Relaxed structures from a DFT study of C on As's site next to a vacancy of As in GaAs (F-43m)

They can include metastable forms and reference structures, such as a clean host or a free molecule. Learned potentials proposed many of the starting structures, and made any amorphous part.

A periodic cell (As126CGa128, charge -2), relaxed in HSE06:
255
Lattice="-11.3671 11.3671 11.3671 11.3671 -11.3671 11.3671 11.3671 11.3671 -11.3671" pbc="T T T"
Ga 8.54 11.358 -8.535
As 12.796 7.109 -7.105
As 9.961 9.944 -7.104
As 7.124 12.77 -7.096
Ga 11.364 5.688 -5.69
Ga 8.532 8.524 -5.683
Ga 5.695 11.354 -5.674
Ga 5.725 16.979 -5.641
As 7.094 4.282 -4.281
As 12.78 4.268 -4.258
As 9.956 7.113 -4.254
As 4.261 12.767 -4.255
As 4.292 18.429 -4.291
As 7.131 9.947 -4.24
As 7.138 15.566 -4.231
Ga 8.518 5.688 -2.852
Ga 17.053 2.841 -2.84
Ga 14.204 5.691 -2.822
Ga 5.689 8.518 -2.844
Ga 11.382 8.526 -2.817
Ga 2.83 11.359 -2.827
Ga 8.575 11.353 -2.797
Ga 5.693 14.173 -2.822
As 4.261 4.267 -1.443
As 9.938 4.263 -1.432
As 15.626 4.255 -1.41
As 1.398 7.124 -1.398
As 7.118 7.113 -1.412
As 12.804 7.121 -1.386
As 4.262 9.938 -1.413
As 10.019 9.96 -1.351
As 7.122 12.767 -1.396
As 4.265 15.615 -1.427
Ga 2.836 2.841 -0.029
Ga 8.507 2.83 -0.031
Ga 14.197 2.808 -0.022
Ga 19.891 2.835 -0.001
Ga 5.684 5.682 -0.008
Ga 11.368 5.679 -0.003
Ga 17.03 5.686 0.04
Ga 2.829 8.535 0.02
Ga 8.559 8.526 0.015
Ga 5.692 11.352 0.017
Ga 2.838 14.202 0.003
As -1.407 1.41 1.405
As 4.263 1.425 1.405
As 9.918 1.402 1.4
As 15.63 1.401 1.412
As 12.761 4.204 1.395
As 18.465 4.242 1.428
As 1.408 4.266 1.408
As 7.117 4.27 1.413
As 4.261 7.102 1.424
As 10.005 7.135 1.44
As 1.399 9.949 1.439
As 7.123 9.941 1.438
As 4.263 12.783 1.431
As 1.41 15.625 1.416
As 4.261 18.469 1.406
As 15.598 7.089 1.463
Ga 11.354 -2.838 2.836
Ga 2.844 0.002 2.833
Ga 8.501 -0.011 2.833
Ga 14.19 -0.012 2.831
Ga 0.001 2.838 2.84
Ga 5.686 2.847 2.834
Ga 11.345 2.808 2.832
Ga 14.173 5.621 2.801
Ga 2.834 5.678 2.841
Ga 8.558 5.696 2.836
Ga 5.691 8.52 2.848
Ga 11.488 8.577 2.839
Ga 8.56 11.372 2.849
Ga -0.031 14.198 2.832
Ga 5.69 14.218 2.844
Ga 2.839 17.049 2.834
Ga 0.007 19.89 2.829
Ga 17.048 2.82 2.853
Ga -0.037 8.531 2.864
Ga 2.832 11.364 2.854
As 12.835 7.076 4.241
As 7.095 -4.253 4.267
As 18.471 -4.252 4.255
As 12.78 -4.246 4.261
As 4.262 -1.416 4.265
As 9.925 -1.421 4.266
As 15.627 -1.423 4.261
As 1.428 1.42 4.266
As 7.097 1.42 4.264
As 12.768 1.399 4.27
As 15.63 4.241 4.263
As -1.426 4.251 4.27
As 4.262 4.262 4.264
As 9.954 4.251 4.261
As 1.406 7.097 4.264
As 7.119 7.1 4.264
As -1.473 9.944 4.267
As 4.261 9.936 4.271
As 9.998 9.953 4.252
As 1.406 12.791 4.263
As 7.119 12.795 4.26
As -1.431 15.644 4.251
As 4.264 15.64 4.271
Ga -2.899 14.221 5.63
Ga 5.683 -5.669 5.706
Ga 11.342 -5.642 5.693
Ga 2.849 -2.84 5.697
Ga 8.495 -2.821 5.704
Ga 14.191 -2.835 5.698
Ga 0.023 -0.012 5.698
Ga 5.668 0.014 5.702
Ga 11.335 -0.006 5.708
Ga -2.803 2.803 5.711
Ga 2.848 2.839 5.701
Ga 8.522 2.838 5.693
Ga 14.213 2.821 5.676
Ga -0.016 5.681 5.698
Ga 5.691 5.678 5.691
Ga 11.399 5.679 5.667
Ga -2.933 8.55 5.703
Ga 2.835 8.506 5.693
Ga 8.563 8.533 5.66
Ga -0.036 11.362 5.666
Ga 5.692 11.371 5.675
Ga 2.833 14.213 5.683
As -4.502 10.052 6.854
As 7.114 -7.103 7.113
As 12.76 -7.045 7.119
As 15.632 -4.268 7.089
As 4.268 -4.239 7.145
As 9.914 -4.237 7.127
As 1.441 -1.421 7.128
As 7.077 -1.406 7.136
As 12.751 -1.427 7.139
As 4.261 1.428 7.137
As 9.906 1.405 7.145
As 12.79 4.239 7.098
As 1.422 4.26 7.122
As 7.107 4.257 7.119
As -1.455 7.115 7.092
As 4.26 7.082 7.123
As 9.981 7.108 7.079
As 1.4 9.939 7.09
As 7.126 9.95 7.082
As -1.477 12.789 7.061
As 4.262 12.788 7.098
As -1.366 1.405 7.151
Ga 11.509 8.545 8.381
Ga -5.66 8.553 8.426
Ga -2.985 11.334 8.374
Ga 11.37 -8.517 8.517
Ga 14.195 -5.652 8.536
Ga 11.361 2.833 8.526
Ga -2.829 5.67 8.534
Ga 8.548 5.695 8.51
Ga 14.22 5.672 8.498
Ga -0.025 8.516 8.516
Ga 5.695 8.533 8.502
Ga 2.831 11.355 8.504
Ga 8.573 11.368 8.49
Ga -5.702 14.2 8.469
Ga -0.037 14.196 8.496
Ga 8.503 -5.662 8.556
Ga 5.653 -2.783 8.607
Ga 11.3 -2.822 8.588
Ga 2.853 -0.006 8.583
Ga 8.457 0.012 8.608
Ga 0.069 2.822 8.6
Ga 5.689 2.847 8.579
Ga 2.853 5.642 8.574
As 9.937 -7.101 9.949
As 9.949 4.263 9.941
As -4.272 7.117 9.907
As 1.416 7.105 9.941
As 7.122 7.124 9.919
As 12.809 7.106 9.912
As -7.099 9.945 9.891
As 4.263 9.945 9.93
As 10.03 9.932 9.862
As -1.497 9.957 9.865
As -4.286 12.783 9.902
As 1.396 12.771 9.914
As 7.127 12.776 9.924
As 7.07 -4.248 9.99
As 9.847 -1.427 10.042
As 12.771 1.408 9.96
As 4.251 4.211 10.026
As -1.401 4.254 9.961
As 4.278 -1.339 10.065
As 1.525 1.44 10.054
As 7.02 1.4 10.057
Ga -5.678 5.689 11.343
Ga 5.696 5.7 11.335
Ga 11.375 5.693 11.344
Ga -8.506 8.533 11.331
Ga -2.839 8.51 11.338
Ga 8.577 8.535 11.313
Ga -5.697 11.36 11.331
Ga -0.052 11.352 11.314
Ga 5.696 11.359 11.348
Ga 11.327 -5.658 11.383
Ga 2.842 -2.8 11.43
Ga 11.327 0.005 11.392
Ga -2.815 2.828 11.384
Ga 8.502 2.856 11.361
Ga 0.053 5.644 11.38
Ga 2.84 8.525 11.36
Ga 8.333 -2.78 11.524
Ga 0.138 -0.011 11.472
Ga 3.101 2.624 11.641
Ga 5.451 0.236 11.69
As 9.885 -4.237 12.811
As -1.379 1.424 12.806
As 9.891 1.406 12.803
C 4.322 1.505 12.815
As 1.5 4.215 12.78
As -4.257 4.268 12.779
As 7.067 4.269 12.765
As -1.406 7.09 12.772
As 4.262 7.109 12.778
As 9.947 7.101 12.774
As -9.936 9.944 12.768
As -4.272 9.935 12.765
As 1.391 9.949 12.758
As 7.133 9.94 12.758
As 6.802 -1.425 13.023
As 1.664 -1.293 12.974
Ga 5.53 2.704 13.943
Ga 8.494 -5.689 14.227
Ga 8.421 -0.015 14.228
Ga 3.359 0.404 14.247
Ga 0.033 2.876 14.217
Ga -2.844 5.695 14.208
Ga 2.841 5.68 14.219
Ga 8.499 5.675 14.19
Ga -5.692 8.527 14.201
Ga 5.688 8.528 14.187
Ga 5.273 -2.893 14.639
As 7.031 1.501 15.537
As 1.498 1.471 15.581
As 4.276 4.221 15.56
As -1.419 4.285 15.632
As 7.068 -4.298 15.66
Ga 5.164 0.128 16.438
Ga 3.299 -2.921 16.619
Ga 0.134 -0.018 16.998
Ga 5.665 5.658 16.997
Ga -2.814 2.841 17.053
Ga 2.805 2.92 17.059
As 1.661 -1.506 18.235
As -1.353 1.401 18.427
As 4.244 1.446 18.387
Ga 2.858 -0.012 19.787
As 1.442 1.405 21.264
Ga 0.021 0 22.697

A periodic cell (As126CGa128, charge +2), relaxed in DD-r2SCAN (8.6% exact exchange):
255
Lattice="-11.3151 11.3151 11.3151 11.3151 -11.3151 11.3151 11.3151 11.3151 -11.3151" pbc="T T T"
Ga 11.314 11.314 -11.304
Ga 11.313 8.488 -8.484
Ga 8.488 11.314 -8.484
As 12.73 7.077 -7.072
As 9.886 9.886 -7.069
As 7.076 12.731 -7.072
Ga 8.462 8.462 -5.657
Ga 11.306 11.307 -5.661
As 12.729 4.244 -4.244
As 9.899 7.071 -4.249
As 7.07 9.899 -4.249
As 4.244 12.73 -4.244
Ga 8.459 5.66 -2.863
Ga 5.66 8.459 -2.863
Ga 11.318 2.829 -2.827
Ga 5.69 2.853 -2.84
Ga 2.852 5.691 -2.84
Ga 14.15 5.652 -2.836
Ga 11.314 8.485 -2.84
Ga 2.828 11.319 -2.827
Ga 8.485 11.315 -2.84
Ga 5.652 14.15 -2.836
As 1.425 1.426 -1.396
As 12.73 1.412 -1.411
As 18.378 1.422 -1.405
As 4.249 4.25 -1.428
As 9.882 4.246 -1.438
As 15.559 4.243 -1.415
As 7.071 7.072 -1.421
As 12.721 7.063 -1.426
As 4.245 9.882 -1.438
As 9.898 9.898 -1.419
As 1.412 12.73 -1.411
As 7.062 12.722 -1.426
As 4.242 15.56 -1.415
As 1.422 18.378 -1.405
Ga 5.66 0.011 -0.006
Ga 11.321 -0.003 0.005
Ga 16.967 -0.008 0.01
Ga 8.489 2.832 -0.005
Ga 14.147 2.822 -0.001
Ga 2.85 2.851 0.01
Ga 11.306 5.645 -0.014
Ga 0.01 5.66 -0.006
Ga 5.66 5.661 -0.002
Ga 2.831 8.49 -0.005
Ga 8.483 8.484 -0.007
Ga 14.165 8.453 -0.034
Ga -0.003 11.321 0.005
Ga 5.645 11.307 -0.014
Ga 2.821 14.148 -0.001
Ga 8.452 14.166 -0.034
Ga -0.009 16.968 0.01
As 1.416 -1.41 1.416
As 7.073 -1.41 1.409
As 12.739 -1.414 1.422
As 18.389 -1.412 1.417
As -1.411 1.417 1.416
As 4.248 1.418 1.415
As 9.901 1.413 1.411
As 15.559 1.415 1.418
As 1.417 4.249 1.415
As 7.071 4.241 1.41
As 12.723 4.236 1.405
As -1.41 7.074 1.409
As 4.241 7.072 1.41
As 9.894 7.064 1.407
As 1.413 9.902 1.411
As 7.063 9.895 1.407
As 12.696 9.876 1.392
As -1.415 12.74 1.422
As 4.236 12.724 1.405
As 9.876 12.697 1.392
As 1.414 15.56 1.418
As -1.412 18.39 1.417
Ga 5.651 -2.815 2.82
Ga 2.83 0.006 2.829
Ga 8.5 -0.009 2.828
Ga 14.152 -0.002 2.84
Ga 0.005 2.831 2.829
Ga 5.664 2.827 2.833
Ga 11.315 2.823 2.828
Ga 16.985 2.824 2.822
Ga 8.484 5.646 2.83
Ga 14.156 5.631 2.814
Ga -2.816 5.652 2.82
Ga 2.826 5.665 2.833
Ga 11.328 8.427 2.836
Ga -0.01 8.501 2.828
Ga 5.645 8.485 2.83
Ga 2.822 11.316 2.828
Ga 8.426 11.329 2.836
Ga -0.002 14.152 2.84
Ga 5.63 14.156 2.814
Ga 2.824 16.985 2.822
As 4.243 -1.408 4.244
As 9.926 -1.431 4.24
As 15.565 -1.418 4.245
As 1.409 1.41 4.244
As 7.081 1.407 4.242
As 12.728 1.414 4.245
As -1.409 4.244 4.244
As 4.238 4.239 4.242
As 9.895 4.234 4.244
As 15.566 4.235 4.244
As 12.731 7.032 4.244
As 1.406 7.081 4.242
As 7.054 7.054 4.236
As -1.431 9.926 4.24
As 4.233 9.896 4.244
As 9.86 9.861 4.199
As 1.414 12.729 4.245
As 7.031 12.731 4.244
As -1.419 15.565 4.245
As 4.234 15.567 4.244
As 7.06 -4.225 4.251
As -4.226 7.061 4.251
Ga 14.14 8.436 5.637
Ga 8.436 14.141 5.637
Ga 5.649 -5.65 5.658
Ga 11.364 -5.596 5.654
Ga 2.831 -2.827 5.654
Ga 8.495 -2.818 5.657
Ga 14.153 -2.825 5.675
Ga 5.662 0.002 5.656
Ga 11.315 0.002 5.662
Ga 16.972 0.001 5.653
Ga -2.828 2.831 5.654
Ga 2.824 2.825 5.657
Ga 8.48 2.822 5.664
Ga 14.14 2.825 5.66
Ga -5.65 5.65 5.658
Ga 5.644 5.645 5.669
Ga 11.303 5.631 5.67
Ga 0.001 5.662 5.656
Ga 8.441 8.442 5.682
Ga -2.818 8.495 5.657
Ga 2.822 8.481 5.664
Ga 0.001 11.316 5.662
Ga 5.63 11.303 5.671
Ga -5.596 11.365 5.654
Ga 2.825 14.141 5.66
Ga -2.825 14.153 5.675
Ga 0.001 16.973 5.653
Ga 11.003 11.003 5.952
As 15.587 -4.286 7.009
As -4.287 15.587 7.009
As 7.068 -7.065 7.074
As 4.245 -4.231 7.081
As 9.908 -4.237 7.07
As 1.415 -1.415 7.069
As 7.075 -1.408 7.075
As 12.732 -1.408 7.074
As -1.415 1.415 7.069
As 4.247 1.417 7.071
As 9.896 1.415 7.079
As -4.232 4.246 7.081
As 1.417 4.248 7.071
As 7.067 4.239 7.079
As 12.721 4.233 7.085
As -7.066 7.069 7.074
As -1.409 7.076 7.075
As 4.239 7.068 7.079
As 9.896 7.06 7.08
As -4.238 9.908 7.07
As 1.414 9.896 7.079
As 7.059 9.896 7.08
As -1.408 12.733 7.074
As 4.233 12.722 7.085
Ga 8.498 -5.654 8.48
Ga 5.667 -2.818 8.495
Ga 11.319 -2.817 8.486
Ga 2.839 -0.006 8.473
Ga 8.484 0.003 8.497
Ga -0.007 2.84 8.473
Ga 5.646 2.833 8.497
Ga 11.296 2.826 8.508
Ga 2.833 5.647 8.497
Ga 8.474 5.646 8.506
Ga -2.819 5.668 8.495
Ga 14.141 5.652 8.484
Ga -5.655 8.499 8.48
Ga 0.002 8.484 8.497
Ga 5.645 8.475 8.506
Ga 11.299 8.455 8.52
Ga -2.817 11.32 8.486
Ga 2.825 11.297 8.508
Ga 8.454 11.299 8.52
Ga 5.651 14.141 8.484
As 9.933 -7.073 9.867
As 7.081 -4.242 9.899
As 12.731 -4.24 9.892
As 4.252 -1.389 9.923
As 9.901 -1.409 9.904
As 1.421 1.421 9.877
As 7.069 1.431 9.914
As 4.245 4.245 9.925
As 9.874 4.237 9.933
As -1.389 4.252 9.923
As -4.242 7.081 9.899
As 1.43 7.07 9.914
As 7.067 7.068 9.912
As -7.074 9.934 9.867
As -1.41 9.902 9.904
As 4.236 9.875 9.933
As 9.9 9.901 9.908
As -4.24 12.732 9.892
Ga 8.511 -8.486 11.3
Ga 5.672 -5.667 11.305
Ga 8.493 -2.825 11.313
Ga 0.012 0.013 11.263
Ga 5.674 0.034 11.346
Ga 2.812 2.813 11.307
Ga -5.667 5.672 11.305
Ga 0.033 5.674 11.347
Ga 5.664 5.664 11.349
Ga -8.487 8.511 11.3
Ga -2.826 8.494 11.313
Ga 8.48 8.48 11.325
Ga 8.445 2.838 11.374
Ga 2.838 8.445 11.374
As 7.088 -7.075 12.718
As 4.251 -4.253 12.727
As 7.078 -1.404 12.739
As -4.253 4.252 12.727
As -7.076 7.089 12.718
As -1.405 7.078 12.739
As 4.28 1.541 12.81
As 7.009 4.241 12.804
As 1.54 4.28 12.81
As 4.24 7.01 12.804
Ga 3.137 -0.277 13.846
Ga -0.277 3.137 13.846
Ga 5.694 -2.86 14.132
Ga 8.462 0.047 14.15
Ga -2.86 5.695 14.132
Ga 8.48 5.665 14.14
Ga 0.046 8.463 14.15
Ga 5.665 8.481 14.14
Ga 5.491 3.101 14.426
Ga 3.1 5.492 14.426
As 7.036 1.5 15.545
As 1.499 7.037 15.545
As 4.281 -1.432 15.601
As -1.432 4.282 15.601
C 4.313 4.314 15.573
As 7.043 7.044 15.554
Ga 5.521 5.521 16.762
Ga 3.352 3.352 16.994
As 4.243 1.477 18.307
As 1.476 4.244 18.307
As 1.456 -1.436 18.406
As -1.436 1.457 18.406
Ga 2.833 0.077 19.788
Ga 0.077 2.834 19.788

A periodic cell (As126CGa128), relaxed in DD-r2SCAN (8.6% exact exchange):
255
Lattice="-11.3151 11.3151 11.3151 11.3151 -11.3151 11.3151 11.3151 11.3151 -11.3151" pbc="T T T"
Ga 8.494 11.315 -8.494
As 12.73 7.075 -7.072
As 9.887 9.885 -7.072
As 7.081 12.731 -7.076
Ga 8.459 8.457 -5.661
Ga 11.311 11.302 -5.657
As 12.731 4.249 -4.24
As 9.899 7.069 -4.249
As 7.072 9.899 -4.249
As 4.245 12.728 -4.243
As 4.258 18.355 -4.231
Ga 8.452 5.654 -2.871
Ga 5.656 8.457 -2.867
Ga 2.848 5.69 -2.85
Ga 14.145 5.665 -2.819
Ga 11.314 8.479 -2.828
Ga 2.827 11.32 -2.823
Ga 8.491 11.308 -2.832
Ga 5.657 14.145 -2.831
Ga 2.825 16.961 -2.825
As 4.244 4.248 -1.433
As 9.879 4.237 -1.447
As 15.567 4.241 -1.418
As 7.065 7.066 -1.428
As 12.729 7.082 -1.397
As 4.246 9.882 -1.436
As 9.899 9.893 -1.412
As 1.408 12.731 -1.406
As 7.07 12.721 -1.418
As 4.243 15.552 -1.408
Ga 2.833 2.838 -0.013
Ga 8.483 2.827 -0.01
Ga 14.152 2.825 -0.003
Ga 11.304 5.638 -0.023
Ga 5.654 5.655 -0.007
Ga 2.829 8.488 -0.004
Ga 8.482 8.47 -0.007
Ga -0.012 11.324 0.011
Ga 5.653 11.3 -0.007
Ga 11.338 11.286 -0.004
Ga 2.826 14.142 0.007
Ga 8.469 14.159 -0.017
As 7.068 -1.409 1.407
As 12.742 -1.412 1.417
As 4.237 1.414 1.407
As 9.9 1.412 1.409
As 15.583 1.409 1.393
As 1.414 4.246 1.407
As 7.062 4.233 1.409
As 12.726 4.236 1.406
As 9.881 7.032 1.394
As 4.242 7.07 1.412
As 15.553 7.07 1.423
As 1.41 9.902 1.413
As 7.071 9.89 1.408
As 4.244 12.72 1.414
As 9.877 12.691 1.396
As 1.411 15.566 1.41
As 12.712 9.913 1.471
Ga 5.651 -2.82 2.821
Ga 2.823 0.001 2.824
Ga 8.495 -0.008 2.828
Ga 14.162 0.003 2.827
Ga -0.001 2.832 2.824
Ga 5.653 2.82 2.828
Ga 11.313 2.826 2.827
Ga 16.985 2.827 2.816
Ga 8.476 5.639 2.829
Ga 2.824 5.66 2.828
Ga 14.135 5.652 2.832
Ga 11.282 8.446 2.796
Ga -0.017 8.496 2.826
Ga 5.658 8.479 2.831
Ga 2.827 11.311 2.834
Ga 5.654 14.141 2.831
Ga -0.007 14.154 2.833
Ga 2.827 16.981 2.822
Ga -0.004 19.8 2.823
Ga 8.476 11.283 2.851
As 4.24 -1.41 4.245
As 9.92 -1.428 4.243
As 15.568 -1.416 4.24
As 1.408 1.412 4.243
As 7.074 1.407 4.245
As 12.729 1.412 4.243
As -1.417 4.25 4.24
As 4.243 4.244 4.244
As 9.897 4.234 4.248
As 15.563 4.235 4.239
As 1.406 7.078 4.241
As 7.085 7.075 4.244
As 12.729 7.073 4.242
As -1.441 9.923 4.236
As 4.243 9.894 4.247
As 9.947 9.905 4.222
As 1.413 12.732 4.244
As 7.074 12.728 4.242
As -1.427 15.562 4.242
As 4.243 15.563 4.245
As 7.066 -4.23 4.251
Ga 11.363 -5.604 5.65
Ga 5.663 -5.659 5.666
Ga 2.831 -2.831 5.661
Ga 8.489 -2.816 5.666
Ga 14.15 -2.822 5.672
Ga 5.653 0.004 5.664
Ga 11.305 0.006 5.671
Ga 16.976 0.002 5.65
Ga -2.82 2.826 5.658
Ga 2.827 2.826 5.661
Ga 8.479 2.826 5.669
Ga 14.141 2.828 5.66
Ga -5.645 5.644 5.657
Ga 0.001 5.658 5.659
Ga 5.663 5.658 5.664
Ga 11.321 5.653 5.651
Ga -2.834 8.491 5.654
Ga 2.829 8.477 5.665
Ga 8.516 8.499 5.653
Ga -0.004 11.311 5.655
Ga 5.659 11.311 5.658
Ga -2.847 14.14 5.659
Ga 2.829 14.142 5.664
Ga 8.516 14.104 5.667
Ga -0.004 16.968 5.65
As 15.586 -4.285 7.002
As -4.294 15.584 7.001
As 4.251 -4.233 7.089
As 9.905 -4.239 7.071
As 1.417 -1.416 7.079
As 7.064 -1.407 7.088
As 12.727 -1.405 7.077
As -1.407 1.412 7.076
As 4.241 1.417 7.083
As 9.874 1.41 7.1
As -4.226 4.238 7.081
As 1.417 4.245 7.078
As 7.064 4.238 7.087
As 12.717 4.234 7.081
As -1.413 7.075 7.073
As 4.247 7.066 7.084
As 9.907 7.068 7.067
As -4.251 9.906 7.065
As 1.415 9.895 7.076
As 7.092 9.905 7.059
As -1.416 12.729 7.063
As 4.246 12.722 7.079
Ga 11.325 8.515 8.44
Ga 8.593 11.329 8.378
Ga 8.494 -5.66 8.483
Ga 5.65 -2.805 8.521
Ga 11.308 -2.814 8.49
Ga 2.828 0.001 8.501
Ga 8.441 0.013 8.538
Ga 0.008 2.827 8.495
Ga 5.644 2.831 8.517
Ga 11.292 2.829 8.507
Ga 2.84 5.639 8.51
Ga -2.814 5.661 8.499
Ga 8.487 5.658 8.492
Ga -5.657 8.487 8.479
Ga 0.003 8.481 8.496
Ga 5.672 8.489 8.488
Ga -2.828 11.314 8.476
Ga 2.834 11.299 8.499
Ga -0.001 14.137 8.478
Ga 5.672 14.14 8.481
Ga -5.637 14.162 8.463
As 9.943 -7.092 9.841
As 7.135 12.718 9.836
As 7.075 -4.241 9.904
As 12.728 -4.239 9.89
As 9.887 -1.407 9.914
As 1.417 1.417 9.918
As -1.385 4.25 9.928
As 4.234 4.228 9.95
As 9.867 4.236 9.932
As -4.239 7.076 9.903
As 1.43 7.067 9.918
As 7.072 7.069 9.905
As 12.727 7.087 9.875
As -7.079 9.93 9.856
As -1.412 9.903 9.899
As 4.25 9.877 9.92
As 9.918 9.91 9.872
As -4.247 12.73 9.886
As 1.418 12.728 9.899
As 4.233 -1.379 9.957
As 7 1.412 9.982
Ga 8.512 -8.488 11.277
Ga 5.659 -5.655 11.317
Ga 11.315 -5.664 11.295
Ga 8.465 -2.812 11.329
Ga -5.663 5.666 11.311
Ga 5.667 5.66 11.346
Ga 11.31 5.668 11.303
Ga -8.489 8.506 11.286
Ga -2.826 8.493 11.314
Ga 8.496 8.494 11.297
Ga -5.666 11.319 11.299
Ga 0.006 11.313 11.314
Ga 5.697 11.316 11.278
Ga 2.822 -2.808 11.351
Ga 2.829 2.788 11.381
Ga 8.424 2.838 11.373
Ga 0.033 5.667 11.361
Ga 2.847 8.448 11.366
Ga 5.542 0.061 11.48
As 9.908 -9.899 12.717
As 7.089 -7.077 12.709
As 9.895 -4.243 12.718
As 9.887 1.425 12.741
As -4.248 4.248 12.732
As -7.078 7.087 12.715
As -1.405 7.084 12.74
As 9.897 7.073 12.721
As -9.903 9.903 12.72
As 7.084 9.905 12.717
As 7.043 -1.395 12.757
As 6.986 4.223 12.811
As 1.522 4.279 12.822
As 4.239 7.009 12.801
As 4.072 1.449 13.002
Ga -0.21 3.043 13.922
Ga 8.478 -5.649 14.138
Ga -2.843 5.683 14.136
Ga 8.465 5.657 14.129
Ga 5.668 8.481 14.129
Ga 5.615 -2.8 14.157
Ga 8.436 0.051 14.159
Ga 0.047 8.467 14.151
Ga 5.411 3.057 14.391
Ga 3.085 5.481 14.419
Ga 2.468 0.067 14.491
As 7.002 1.493 15.547
As 1.496 7.043 15.545
As 7.054 -4.231 15.556
As 4.188 -1.383 15.581
As -1.419 4.274 15.594
C 4.295 4.307 15.57
As 7.035 7.038 15.55
Ga 0.368 0.056 16.566
Ga 5.502 5.503 16.75
Ga 5.667 0.013 16.95
Ga 2.86 -2.856 16.995
Ga 3.316 3.316 16.966
As -1.226 1.355 18.188
As 1.427 -1.386 18.311
As 4.24 1.476 18.308
As 1.48 4.248 18.306
As -4.221 4.231 18.378
Ga 2.812 0.036 19.737
Ga 0.045 2.793 19.709
As 1.425 1.424 21.194
Ga 0.009 0.006 22.612
